Relaxed structures from a DFT study of the aqueous cleavage of the Si-As bond of Si(OH)3-AsH2 (a cluster model of arsenic-doped silicon) by F⁻; 3 further explicit waters

They can include metastable forms and fragments. Learned potentials proposed many of the starting structures.

The reactants' complex (1 As, 1 F, 11 H, 6 O and 1 Si atoms, charge -1, singlet), relaxed in B3LYP-D4 in a continuum of water:
20
pbc="F F F"
O 0.251 -1.076 -0.873
Si 1.397 -0.569 0.197
O 1.394 1.067 0.291
O 1.077 -1.296 1.636
As 3.621 -1.202 -0.306
F -0.702 2.318 -0.415
O -1.438 -0.919 2.529
O -2.459 1.135 1.068
O -0.791 0.811 -2.513
H -0.078 -0.432 -1.554
H 0.565 1.582 0.033
H 0.149 -1.191 1.986
H 3.498 -0.765 -1.762
H 3.235 -2.645 -0.617
H -1.989 -1.692 2.33
H -1.82 -0.183 1.98
H -3.147 0.815 0.465
H -1.793 1.598 0.481
H -0.786 1.484 -1.774
H -0.184 1.159 -3.183

The products' complex (1 As, 1 F, 11 H, 6 O and 1 Si atoms, charge -1, singlet), relaxed in B3LYP-D4 in a continuum of water:
20
pbc="F F F"
O -0.268 -2.04 -1.183
Si 1.081 -1.116 -1.35
O 0.828 0.43 -1.525
O 2.181 -1.508 -0.173
As 0.158 -0.117 2.38
F 1.811 -1.778 -2.649
O -1.507 1.533 -1.168
O -2.455 -0.793 -0.151
O 2.142 2.115 0.056
H -1.072 -1.612 -0.792
H -0.6 1.121 -1.352
H 1.93 -1.193 0.714
H -1.079 -0.931 2.742
H -0.649 1.098 1.945
H -1.879 1.737 -2.039
H 0.354 0.397 3.801
H -2.214 0.112 -0.483
H -2.347 -0.741 0.812
H 1.926 1.816 0.952
H 1.659 1.469 -0.538

An intermediate (1 As, 1 F, 11 H, 6 O and 1 Si atoms, charge -1, singlet), relaxed in B3LYP-D4 in a continuum of water:
20
pbc="F F F"
O -1.216 0.532 -0.597
Si 0.289 0.133 -1.276
O 0.85 -1.452 -1.077
O 1.158 0.586 0.173
As 1.517 1.656 -2.677
F -0.546 -0.387 -2.752
O -2.204 0.263 1.937
O 0.444 -0.356 2.635
O 0.711 -2.839 1.346
H -1.949 0.397 -1.217
H 0.535 -2.04 -1.778
H 1.197 1.544 0.302
H 1.644 2.792 -1.668
H 0.306 2.274 -3.364
H -1.858 0.399 1.019
H -2.495 1.141 2.227
H -0.519 -0.166 2.59
H 0.764 -0.005 1.764
H 0.778 -2.405 0.466
H 0.595 -2.07 1.948

An intermediate (1 As, 1 F, 11 H, 6 O and 1 Si atoms, charge -1, singlet), relaxed in B3LYP-D4 in a continuum of water:
20
pbc="F F F"
O -0.587 1.766 -1.9
Si 0.858 1.569 -1.195
O 1.374 0.037 -1.328
O 0.985 2.169 0.305
As -1.221 -1.735 0.736
F 1.84 2.521 -2.058
O 0.089 0.847 2.437
O -2.421 -0.163 -1.933
O 2.155 -1.288 0.872
H -1.256 1.024 -1.917
H 1.735 -0.426 -0.523
H 0.619 1.681 1.096
H -1.986 -2.728 1.615
H -0.427 -2.846 0.043
H -0.245 -0.009 2.059
H -0.693 1.262 2.833
H -2.201 -0.738 -1.146
H -2.321 -0.751 -2.699
H 1.232 -1.51 1.142
H 2.471 -0.684 1.563

A reactant or product on its own (1 As, 5 H, 3 O and 1 Si atoms, singlet), relaxed in B3LYP-D4 in a continuum of water:
10
pbc="F F F"
O 0.203 -0.043 -1.93
Si 0.208 0.272 -0.313
O -0.18 1.84 0.026
O 1.807 0.113 0.031
As -1.295 -1.162 0.819
H -0.65 -0.115 -2.384
H -1.116 2.091 0.067
H 2.094 0.246 0.947
H -0.417 -2.383 0.568
H -0.653 -0.86 2.169

A reactant or product on its own (1 F, 3 H, 3 O and 1 Si atoms, singlet), relaxed in B3LYP-D4 in a continuum of water:
8
pbc="F F F"
O -1.087 -1.129 0.441
Si -0.142 0.113 -0.001
O 1.451 -0.195 -0.054
O -0.678 0.52 -1.471
F -0.366 1.325 1.038
H -0.945 -1.585 1.284
H 1.98 -0.239 0.757
H -0.212 1.19 -1.994
